Relaxed structures: Pbam Y4C5(010) on Pmn21 Ag3PSe4(110)

3 cells of Y4C5(010) on 1 of Ag3PSe4(110), with [100] along [001]; the film is strained by +3.8% and −2.4% in the plane and −0.3% along its normal. The learned potential PET-MAD placed the film on the substrate, for up to three pairs of terminations. DFT then relaxed up to 6 Å on each side of the interface, with the rest of the substrate held and the rest of the film rigid, and the same atoms of each slab alone.

The interface (30 Ag, 30 C, 10 P, 40 Se and 24 Y atoms), relaxed in r2SCAN+rVV10:
134
Lattice="6.8173 0 0 0 10.7194 0 0 0 50.4" pbc="T T F"
Se 0.466 5.768 6.633
Se 3.986 8.657 7.144
Ag 2.898 6.308 7.384
Se 0.541 2.453 7.699
Ag 6.375 7.875 7.804
Se 4.332 4.181 7.982
P 6.553 4.445 8.238
Ag 2.72 2.291 9.059
P 3.303 9.135 9.181
Se 1.1 9.395 9.22
Se 4.274 0.363 9.72
Ag 0.044 1.088 9.79
Ag 3.007 5.153 10.081
Se 0.383 5.078 10.304
Se 4.007 7.588 10.637
Ag 6.678 7.699 10.825
Ag 3.405 1.378 11.986
Se 0.72 1.128 12.265
Ag 6.419 3.468 12.362
Se 3.877 3.959 12.362
Ag 3.01 8.347 12.897
Se 0.468 8.399 13.384
Se 4.384 10.469 13.798
P 6.604 10.498 13.765
Se 0.975 4.589 14.376
P 3.195 4.56 14.409
Se 3.877 6.659 14.79
Ag 6.419 6.711 15.277
Se 0.468 0.381 15.812
Ag 3.01 0.871 15.812
Se 4.129 3.212 15.909
Ag 6.814 2.961 16.188
Ag 3.405 7.307 17.316
Se 0.72 7.057 17.594
Ag 6.419 9.397 17.692
Se 3.877 9.887 17.692
Ag 3.01 3.557 18.226
Se 0.468 3.609 18.714
Se 4.384 5.679 19.127
P 6.604 5.708 19.095
Se 0.975 10.518 19.706
P 3.195 10.489 19.738
Se 3.877 1.869 20.119
Ag 6.419 1.921 20.607
Se 0.468 6.31 21.141
Ag 3.01 6.8 21.141
Se 4.129 9.14 21.239
Ag 6.814 8.89 21.517
Ag 3.405 2.517 22.645
Se 0.72 2.266 22.924
Ag 6.419 4.607 23.021
Se 3.877 5.097 23.021
Ag 3.01 9.486 23.556
Se 0.468 9.538 24.043
P 6.604 0.917 24.424
Se 4.384 0.888 24.456
Se 0.975 5.728 25.035
P 3.195 5.699 25.067
Se 3.877 7.798 25.449
Ag 6.419 7.85 25.936
Se 0.468 1.519 26.471
Ag 3.01 2.01 26.471
Se 4.129 4.35 26.568
Ag 6.814 4.099 26.847
Ag 3.158 7.423 28.01
Se 0.644 8.35 28.208
Se 4.316 0.882 28.555
Ag 6.731 10.701 28.811
Ag 3.296 4.678 29.134
Se 0.538 4.927 29.291
P 0.029 7.001 29.901
Ag 4.068 9.464 29.881
Se 1.388 1.762 30.071
P 3.598 2.389 30.099
Se 4.479 6.974 30.363
Ag 1.547 3.894 31.684
Ag 1.65 10.574 31.718
Se 1.482 7.256 32.232
Se 5.79 10.607 32.323
Se 5.782 3.733 32.513
Y 3.711 1.843 32.95
Y 3.74 5.436 33.196
Y 3.782 8.967 33.293
C 2.265 3.674 33.81
C 2.28 10.69 33.86
Y 0.446 1.833 34.143
C 2.302 7.202 34.059
Y 0.514 5.395 34.236
Y 0.523 9.027 34.241
C 5.009 1.819 35.62
C 4.852 5.433 35.604
C 4.874 8.983 35.621
Y 2.808 0.07 36.108
Y 2.809 3.608 36.063
Y 2.774 7.193 36.237
C 1.125 1.843 36.448
C 1.126 5.373 36.515
C 1.123 9.011 36.525
C 4.528 1.837 36.843
C 4.516 5.405 36.882
C 4.516 8.985 36.899
Y 6.212 7.196 37.339
Y 6.236 0.049 37.368
Y 6.239 3.622 37.366
C 1.285 1.841 37.771
C 1.314 5.392 37.828
C 1.312 8.993 37.835
Y 3.921 1.833 39.245
Y 3.921 5.407 39.245
Y 3.921 8.98 39.245
C 5.518 0.051 39.755
C 5.518 3.625 39.755
C 5.518 7.198 39.755
Y 0.428 1.838 40.14
Y 0.428 5.411 40.14
Y 0.428 8.984 40.14
C 2.534 1.841 41.395
C 2.534 5.415 41.395
C 2.534 8.988 41.395
Y 5.124 0.055 42.178
Y 5.124 3.628 42.178
Y 5.124 7.201 42.178
C 3.403 1.844 42.399
C 3.403 5.417 42.399
C 3.403 8.99 42.399
C 0 1.841 42.518
C 0 5.415 42.518
C 0 8.988 42.518
Y 1.712 0.057 43.093
Y 1.712 3.63 43.093
Y 1.712 7.204 43.093
C 0.163 1.848 43.802
C 0.163 5.421 43.802
C 0.163 8.994 43.802

The strained slab of Pbam Y4C5(010) alone (30 C and 24 Y atoms), relaxed in r2SCAN+rVV10:
54
Lattice="6.8173 0 0 0 10.7194 0 0 0 24" pbc="T T F"
Y 3.77 1.823 6.782
Y 3.77 5.396 6.782
Y 3.77 8.969 6.782
C 2.262 0.037 7.214
C 2.262 3.61 7.214
C 2.262 7.184 7.214
Y 0.615 1.825 7.534
Y 0.615 5.398 7.534
Y 0.615 8.971 7.534
C 4.64 1.824 9.008
C 4.64 5.397 9.008
C 4.64 8.97 9.008
Y 2.764 0.037 9.6
Y 2.764 3.611 9.6
Y 2.764 7.184 9.6
C 1.038 1.824 9.849
C 1.038 5.397 9.849
C 1.038 8.97 9.849
C 4.491 1.824 10.329
C 4.491 5.397 10.329
C 4.491 8.97 10.329
Y 6.176 0.038 10.697
Y 6.176 3.611 10.697
Y 6.176 7.184 10.697
C 1.308 1.824 11.152
C 1.308 5.397 11.152
C 1.308 8.97 11.152
Y 3.94 1.822 12.634
Y 3.94 5.395 12.634
Y 3.94 8.968 12.634
C 5.537 0.04 13.144
C 5.537 3.613 13.144
C 5.537 7.186 13.144
Y 0.446 1.826 13.529
Y 0.446 5.399 13.529
Y 0.446 8.972 13.529
C 2.552 1.83 14.784
C 2.552 5.403 14.784
C 2.552 8.976 14.784
Y 5.143 0.043 15.568
Y 5.143 3.617 15.568
Y 5.143 7.19 15.568
C 3.422 1.833 15.788
C 3.422 5.406 15.788
C 3.422 8.979 15.788
C 0.018 1.83 15.907
C 0.018 5.403 15.907
C 0.018 8.976 15.907
Y 1.731 0.046 16.482
Y 1.731 3.619 16.482
Y 1.731 7.192 16.482
C 0.182 1.837 17.192
C 0.182 5.41 17.192
C 0.182 8.983 17.192

The interface (30 Ag, 30 C, 10 P, 40 Se and 24 Y atoms), relaxed in r2SCAN+rVV10:
134
Lattice="6.8173 0 0 0 10.7194 0 0 0 50.4" pbc="T T F"
Se 0.466 5.768 6.609
Se 3.986 8.657 7.12
Ag 2.898 6.308 7.36
Se 0.541 2.453 7.675
Ag 6.375 7.875 7.78
Se 4.332 4.181 7.958
P 6.553 4.445 8.214
Ag 2.72 2.291 9.035
P 3.303 9.135 9.156
Se 1.1 9.395 9.196
Se 4.274 0.363 9.696
Ag 0.044 1.088 9.766
Ag 3.007 5.153 10.057
Se 0.383 5.078 10.28
Se 4.007 7.588 10.613
Ag 6.678 7.699 10.801
Ag 3.405 1.378 11.962
Se 0.72 1.128 12.241
Ag 6.419 3.468 12.338
Se 3.877 3.959 12.338
Ag 3.01 8.347 12.873
Se 0.468 8.399 13.36
P 6.604 10.498 13.741
Se 4.384 10.469 13.774
Se 0.975 4.589 14.352
P 3.195 4.56 14.385
Se 3.877 6.659 14.766
Ag 6.419 6.711 15.253
Se 0.468 0.381 15.788
Ag 3.01 0.871 15.788
Se 4.129 3.212 15.885
Ag 6.814 2.961 16.164
Ag 3.405 7.307 17.291
Se 0.72 7.057 17.57
Ag 6.419 9.397 17.668
Se 3.877 9.887 17.668
Ag 3.01 3.557 18.202
Se 0.468 3.609 18.69
Se 4.384 5.679 19.103
P 6.604 5.708 19.071
Se 0.975 10.518 19.682
P 3.195 10.489 19.714
Se 3.877 1.869 20.095
Ag 6.419 1.921 20.583
Se 0.468 6.31 21.117
Ag 3.01 6.8 21.117
Se 4.129 9.14 21.215
Ag 6.814 8.89 21.493
Ag 3.405 2.517 22.621
Se 0.72 2.266 22.9
Ag 6.419 4.607 22.997
Se 3.877 5.097 22.997
Ag 3.01 9.486 23.531
Se 0.468 9.538 24.019
Se 4.384 0.888 24.433
P 6.604 0.917 24.4
Se 0.975 5.728 25.011
P 3.195 5.699 25.044
Se 3.877 7.798 25.425
Ag 6.419 7.85 25.912
Se 0.468 1.519 26.447
Ag 3.01 2.01 26.447
Se 4.129 4.35 26.544
Ag 6.814 4.099 26.823
Ag 3.143 7.788 27.892
Se 0.588 8.645 28.167
Se 3.784 0.378 28.605
Ag 6.361 0.211 28.803
Ag 3.284 5.118 28.936
Se 0.669 5.307 29.23
Se 1.034 2.228 29.545
P 0.055 7.351 29.959
Se 4.589 7.146 30.121
Ag 2.627 9.246 30.183
P 2.904 1.462 30.396
Se 4.311 3.272 30.694
Ag 0.393 4.028 31.414
Se 5.753 10.516 31.594
Ag 1.972 0.283 32.349
Se 2.186 7.997 32.422
Y 3.941 5.556 32.663
C 6.785 0.182 33.306
Y 4.706 1.877 33.254
C 6.649 3.622 33.323
Y 4.611 8.989 33.585
C 5.614 6.673 33.819
C 3.271 0.236 34.429
C 3.161 3.729 34.355
C 6.197 0.106 34.526
C 6.169 3.556 34.509
C 6.348 7.491 34.498
C 3.255 6.719 34.671
Y 0.914 5.504 34.844
Y 1.083 1.855 34.967
Y 1.14 9.091 34.969
C 2.842 3.665 35.59
C 2.943 0.145 35.676
C 3.003 7.368 35.741
Y 5.399 0.122 36.755
Y 5.329 3.655 36.774
Y 5.377 7.287 36.819
C 0.123 5.48 37.224
C 0.166 1.913 37.311
C 0.2 9.057 37.341
Y 1.755 3.696 37.824
Y 1.766 7.261 37.845
Y 1.815 0.132 37.868
C 4.309 0.123 39.202
C 4.309 3.696 39.202
C 4.309 7.269 39.202
Y 6.288 1.91 39.702
Y 6.288 5.483 39.702
Y 6.288 9.056 39.702
C 1.144 0.122 40.115
C 1.144 3.695 40.115
C 1.144 7.268 40.115
C 4.599 0.124 40.505
C 4.599 3.697 40.505
C 4.599 7.271 40.505
Y 2.869 1.912 40.821
Y 2.869 5.485 40.821
Y 2.869 9.058 40.821
C 0.985 0.129 41.443
C 0.985 3.702 41.443
C 0.985 7.275 41.443
Y 5.132 0.124 42.835
Y 5.132 3.697 42.835
Y 5.132 7.271 42.835
C 3.45 1.914 43.16
C 3.45 5.487 43.16
C 3.45 9.06 43.16
Y 1.898 0.129 43.639
Y 1.898 3.702 43.639
Y 1.898 7.275 43.639

The strained slab of Pbam Y4C5(010) alone (30 C and 24 Y atoms), relaxed in r2SCAN+rVV10:
54
Lattice="6.8173 0 0 0 10.7194 0 0 0 24" pbc="T T F"
C 5.266 3.297 6.795
C 5.266 6.87 6.795
C 5.266 10.443 6.795
Y 3.65 1.522 7.451
Y 3.65 5.095 7.45
Y 3.65 8.668 7.45
C 5.411 3.313 8.082
C 5.41 6.886 8.082
C 5.41 10.459 8.082
C 1.981 3.31 8.317
C 1.981 6.883 8.317
C 1.981 10.456 8.317
Y 0.253 1.525 8.431
Y 0.253 5.098 8.431
Y 0.253 8.672 8.43
C 2.924 3.307 9.245
C 2.924 6.88 9.245
C 2.924 10.453 9.245
Y 4.975 3.313 10.478
Y 4.975 6.886 10.478
Y 4.975 10.459 10.478
C 6.681 1.526 10.834
C 6.681 5.099 10.834
C 6.681 8.672 10.834
Y 1.46 3.313 11.3
Y 1.46 6.886 11.3
Y 1.46 10.459 11.3
C 4.087 3.313 12.769
C 4.087 6.886 12.769
C 4.087 10.459 12.769
Y 6.066 1.527 13.269
Y 6.066 5.1 13.269
Y 6.066 8.673 13.269
C 0.922 3.312 13.681
C 0.922 6.885 13.681
C 0.922 10.458 13.681
C 4.377 3.314 14.072
C 4.377 6.888 14.072
C 4.377 10.461 14.072
Y 2.647 1.529 14.387
Y 2.647 5.102 14.387
Y 2.647 8.675 14.387
C 0.763 3.319 15.009
C 0.763 6.892 15.009
C 0.763 10.465 15.009
Y 4.91 3.314 16.401
Y 4.91 6.888 16.401
Y 4.91 10.461 16.401
C 3.228 1.531 16.727
C 3.228 5.104 16.727
C 3.228 8.677 16.727
Y 1.675 3.319 17.206
Y 1.675 6.892 17.206
Y 1.675 10.465 17.206
